Relaxed structures: P-4m2 AlInAs2(001) [zincblende (100)] on Pnma CaH2(001)

6 cells of AlInAs2(001) on 5 of CaH2(001), with [1-10] along [100]; the film is strained by +0.9% and +0.5% in the plane and −0.7% along its normal. The learned potential PET-MAD placed the film on the substrate, for up to three pairs of terminations. DFT then relaxed up to 6 Å on each side of the interface, with the rest of the substrate held and the rest of the film rigid, and the same atoms of each slab alone.

The interface (24 Al, 48 As, 60 Ca, 120 H and 24 In atoms), relaxed in r2SCAN+rVV10:
276
Lattice="0 5.8846 0 -17.7142 0 0 0 0 56" pbc="T T F"
H -15.06 3.159 7.079
H -11.517 3.159 7.079
H -7.974 3.159 7.079
H -4.432 3.159 7.079
H -0.889 3.159 7.079
H -16.832 0.756 7.537
H -13.289 0.756 7.537
H -9.746 0.756 7.537
H -6.203 0.756 7.537
H -2.66 0.756 7.537
Ca -16.828 4.405 7.566
Ca -13.285 4.405 7.566
Ca -9.742 4.405 7.566
Ca -6.199 4.405 7.566
Ca -2.656 4.405 7.566
H -15.057 5.096 8.698
H -11.514 5.096 8.698
H -7.971 5.096 8.698
H -4.429 5.096 8.698
H -0.886 5.096 8.698
Ca -15.059 1.442 8.806
Ca -11.516 1.442 8.806
Ca -7.973 1.442 8.806
Ca -4.43 1.442 8.806
Ca -0.887 1.442 8.806
H -16.831 3.072 9.405
H -13.288 3.072 9.405
H -9.745 3.072 9.405
H -6.203 3.072 9.405
H -2.66 3.072 9.405
H -16.827 0.136 10.317
H -13.284 0.136 10.317
H -9.742 0.136 10.317
H -6.199 0.136 10.317
H -2.656 0.136 10.317
Ca -15.057 4.358 10.773
Ca -11.514 4.358 10.773
Ca -7.972 4.358 10.773
Ca -4.429 4.358 10.773
Ca -0.886 4.358 10.773
H -15.057 2.085 11.014
H -11.514 2.085 11.014
H -7.971 2.085 11.014
H -4.428 2.085 11.014
H -0.886 2.085 11.014
H -16.828 3.787 11.968
H -13.286 3.787 11.968
H -9.743 3.787 11.968
H -6.2 3.787 11.968
H -2.657 3.787 11.968
Ca -16.828 1.533 12.241
Ca -13.286 1.533 12.241
Ca -9.743 1.533 12.241
Ca -6.2 1.533 12.241
Ca -2.657 1.533 12.241
H -15.057 5.726 12.67
H -11.514 5.726 12.67
H -7.971 5.726 12.67
H -4.428 5.726 12.67
H -0.886 5.726 12.67
H -15.057 2.784 13.674
H -11.514 2.784 13.674
H -7.971 2.784 13.674
H -4.428 2.784 13.674
H -0.886 2.784 13.674
Ca -16.828 4.475 14.104
Ca -13.286 4.475 14.104
Ca -9.743 4.475 14.104
Ca -6.2 4.475 14.104
Ca -2.657 4.475 14.104
H -16.828 0.845 14.376
H -13.286 0.845 14.376
H -9.743 0.845 14.376
H -6.2 0.845 14.376
H -2.657 0.845 14.376
H -15.057 5.04 15.35
H -11.514 5.04 15.35
H -7.971 5.04 15.35
H -4.428 5.04 15.35
H -0.886 5.04 15.35
Ca -15.057 1.41 15.622
Ca -11.514 1.41 15.622
Ca -7.971 1.41 15.622
Ca -4.428 1.41 15.622
Ca -0.886 1.41 15.622
H -16.828 3.101 16.051
H -13.286 3.101 16.051
H -9.743 3.101 16.051
H -6.2 3.101 16.051
H -2.657 3.101 16.051
H -16.828 0.158 17.056
H -13.286 0.158 17.056
H -9.743 0.158 17.056
H -6.2 0.158 17.056
H -2.657 0.158 17.056
Ca -15.057 4.352 17.485
Ca -11.514 4.352 17.485
Ca -7.971 4.352 17.485
Ca -4.428 4.352 17.485
Ca -0.886 4.352 17.485
H -15.057 2.097 17.757
H -11.514 2.097 17.757
H -7.971 2.097 17.757
H -4.428 2.097 17.757
H -0.886 2.097 17.757
H -16.828 3.787 18.732
H -13.286 3.787 18.732
H -9.743 3.787 18.732
H -6.2 3.787 18.732
H -2.657 3.787 18.732
Ca -16.828 1.533 19.004
Ca -13.286 1.533 19.004
Ca -9.743 1.533 19.004
Ca -6.2 1.533 19.004
Ca -2.657 1.533 19.004
H -15.057 5.726 19.433
H -11.514 5.726 19.433
H -7.971 5.726 19.433
H -4.428 5.726 19.433
H -0.886 5.726 19.433
H -15.057 2.784 20.437
H -11.514 2.784 20.437
H -7.971 2.784 20.437
H -4.428 2.784 20.437
H -0.886 2.784 20.437
Ca -16.828 4.475 20.867
Ca -13.286 4.475 20.867
Ca -9.743 4.475 20.867
Ca -6.2 4.475 20.867
Ca -2.657 4.475 20.867
H -16.831 0.845 21.133
H -13.273 0.847 21.127
H -2.648 0.842 21.107
H -6.208 0.849 21.178
H -9.736 0.866 21.153
H -15.059 5.014 22.055
H -11.5 5.049 22.064
H -7.949 5.038 22.118
H -4.462 5.041 22.067
H -0.88 5.023 22.079
Ca -15.053 1.367 22.382
Ca -11.527 1.389 22.422
Ca -7.974 1.415 22.423
Ca -4.395 1.383 22.36
Ca -0.877 1.395 22.372
H -2.705 3.058 22.741
H -16.787 3.11 22.82
H -13.306 3.087 22.764
H -9.677 3.137 22.871
H -6.224 3.122 22.873
H -2.694 0.169 23.605
H -13.398 0.148 23.67
H -9.558 0.225 23.727
H -16.741 0.09 23.754
Ca -4.378 4.269 24.128
Ca -11.614 4.354 24.145
H -6.282 5.862 24.054
Ca -15.016 4.277 24.161
Ca -8.038 4.361 24.239
Ca -0.875 4.36 24.209
H -4.518 1.996 24.547
H -11.499 2.243 24.498
H -0.781 2.191 24.49
H -15.083 2.047 24.577
H -7.916 2.16 24.697
H -2.667 3.674 25.235
H -11.477 0.209 25.282
H -13.279 3.737 25.387
H -0.917 0.093 25.586
Ca -2.568 1.499 25.64
H -9.921 3.829 25.575
Ca -9.846 1.513 25.726
Ca -16.867 1.367 25.76
Ca -13.219 1.439 25.767
H -16.739 3.761 25.781
H -4.087 5.702 25.883
Ca -6.227 1.375 25.995
H -5.536 3.635 26.108
H -15.056 5.713 26.067
H -8.348 5.681 26.233
In -4.284 4.444 27.378
In -15.873 4.527 27.402
In -9.594 4.606 27.369
As -11.483 0.266 28.233
As -8.164 2.701 28.282
As -14.246 2.771 28.304
As -2.47 2.841 28.304
As -17.533 0.298 28.437
As -5.748 0.252 28.598
Al -12.856 4.452 29.624
Al -9.908 1.523 29.71
Al -1.111 4.465 29.696
Al -15.839 1.516 29.783
Al -4.006 1.525 29.792
Al -6.998 4.407 29.79
As -14.323 0.012 31.044
As -11.395 3.006 31.026
As -8.485 0.024 31.079
As -2.548 0.027 31.088
As -17.331 3.016 31.067
As -5.493 2.989 31.11
In -12.887 1.517 32.655
In -6.982 1.517 32.655
In -1.078 1.517 32.655
In -15.839 4.46 32.655
In -9.935 4.46 32.655
In -4.03 4.46 32.655
As -17.316 0.046 34.244
As -11.411 0.046 34.244
As -5.506 0.046 34.244
As -14.363 2.988 34.244
As -8.458 2.988 34.244
As -2.554 2.988 34.244
Al -15.839 1.517 35.582
Al -9.935 1.517 35.582
Al -4.03 1.517 35.582
Al -12.887 4.46 35.582
Al -6.982 4.46 35.582
Al -1.078 4.46 35.582
As -14.363 0.046 36.921
As -8.458 0.046 36.921
As -2.554 0.046 36.921
As -17.316 2.988 36.921
As -11.411 2.988 36.921
As -5.506 2.988 36.921
In -12.887 1.517 38.51
In -6.982 1.517 38.51
In -1.078 1.517 38.51
In -15.839 4.46 38.51
In -9.935 4.46 38.51
In -4.03 4.46 38.51
As -17.316 0.046 40.099
As -11.411 0.046 40.099
As -5.506 0.046 40.099
As -14.363 2.988 40.099
As -8.458 2.988 40.099
As -2.554 2.988 40.099
Al -15.839 1.517 41.438
Al -9.935 1.517 41.438
Al -4.03 1.517 41.438
Al -12.887 4.46 41.438
Al -6.982 4.46 41.438
Al -1.078 4.46 41.438
As -14.363 0.046 42.776
As -8.458 0.046 42.776
As -2.554 0.046 42.776
As -17.316 2.988 42.776
As -11.411 2.988 42.776
As -5.506 2.988 42.776
In -12.887 1.517 44.365
In -6.982 1.517 44.365
In -1.078 1.517 44.365
In -15.839 4.46 44.365
In -9.935 4.46 44.365
In -4.03 4.46 44.365
As -17.325 0.059 45.949
As -11.421 0.059 45.949
As -5.516 0.059 45.949
As -14.35 2.978 45.951
As -8.446 2.978 45.951
As -2.541 2.978 45.951
Al -15.842 1.521 47.312
Al -9.937 1.521 47.312
Al -4.033 1.521 47.312
Al -12.889 4.466 47.312
Al -6.984 4.466 47.312
Al -1.079 4.466 47.312
As -17.044 3.265 48.731
As -11.139 3.265 48.731
As -5.234 3.265 48.731
As -14.636 5.663 48.727
As -8.732 5.663 48.727
As -2.827 5.663 48.727
In -12.889 1.522 48.927
In -6.984 1.522 48.927
In -1.079 1.522 48.927

The strained slab of P-4m2 AlInAs2(001) [zincblende (100)] alone (24 Al, 48 As and 24 In atoms), relaxed in r2SCAN+rVV10:
96
Lattice="0 5.8846 0 -17.7142 0 0 0 0 34.56" pbc="T T F"
In -15.826 4.452 6.768
In -9.921 4.452 6.771
In -4.015 4.455 6.769
As -17.567 0.303 7.053
As -11.662 0.303 7.057
As -5.755 0.307 7.055
As -14.086 2.715 7.054
As -8.18 2.716 7.057
As -2.274 2.718 7.053
Al -15.826 1.509 8.479
Al -9.921 1.511 8.479
Al -4.014 1.513 8.479
Al -12.876 4.452 8.477
Al -6.968 4.455 8.477
Al -1.064 4.454 8.479
As -14.356 0.033 9.836
As -8.452 0.033 9.836
As -2.547 0.033 9.837
As -17.294 2.99 9.836
As -11.39 2.99 9.836
As -5.486 2.991 9.835
In -12.873 1.512 11.421
In -6.968 1.512 11.421
In -1.064 1.512 11.421
In -15.825 4.454 11.421
In -9.921 4.454 11.421
In -4.016 4.454 11.421
As -17.302 0.041 13.01
As -11.397 0.041 13.01
As -5.492 0.041 13.01
As -14.349 2.983 13.01
As -8.444 2.983 13.01
As -2.54 2.983 13.01
Al -15.825 1.512 14.348
Al -9.921 1.512 14.348
Al -4.016 1.512 14.348
Al -12.873 4.454 14.348
Al -6.968 4.454 14.348
Al -1.064 4.454 14.348
As -14.349 0.041 15.687
As -8.444 0.041 15.687
As -2.54 0.041 15.687
As -17.302 2.983 15.687
As -11.397 2.983 15.687
As -5.492 2.983 15.687
In -12.873 1.512 17.276
In -6.968 1.512 17.276
In -1.064 1.512 17.276
In -15.825 4.454 17.276
In -9.921 4.454 17.276
In -4.016 4.454 17.276
As -17.302 0.041 18.865
As -11.397 0.041 18.865
As -5.492 0.041 18.865
As -14.349 2.983 18.865
As -8.444 2.983 18.865
As -2.54 2.983 18.865
Al -15.825 1.512 20.204
Al -9.921 1.512 20.204
Al -4.016 1.512 20.204
Al -12.873 4.454 20.204
Al -6.968 4.454 20.204
Al -1.064 4.454 20.204
As -14.349 0.041 21.542
As -8.444 0.041 21.542
As -2.54 0.041 21.542
As -17.302 2.983 21.542
As -11.397 2.983 21.542
As -5.492 2.983 21.542
In -12.873 1.512 23.131
In -6.968 1.512 23.131
In -1.064 1.512 23.131
In -15.825 4.454 23.131
In -9.921 4.454 23.131
In -4.016 4.454 23.131
As -17.311 0.053 24.715
As -11.407 0.053 24.715
As -5.502 0.053 24.715
As -14.336 2.972 24.717
As -8.432 2.972 24.717
As -2.527 2.972 24.717
Al -15.828 1.516 26.078
Al -9.923 1.516 26.078
Al -4.019 1.516 26.078
Al -12.875 4.46 26.078
Al -6.97 4.46 26.078
Al -1.065 4.46 26.078
As -17.03 3.26 27.497
As -11.125 3.26 27.497
As -5.22 3.26 27.497
As -14.623 5.658 27.493
As -8.718 5.658 27.493
As -2.813 5.658 27.493
In -12.875 1.517 27.692
In -6.97 1.517 27.692
In -1.065 1.517 27.692
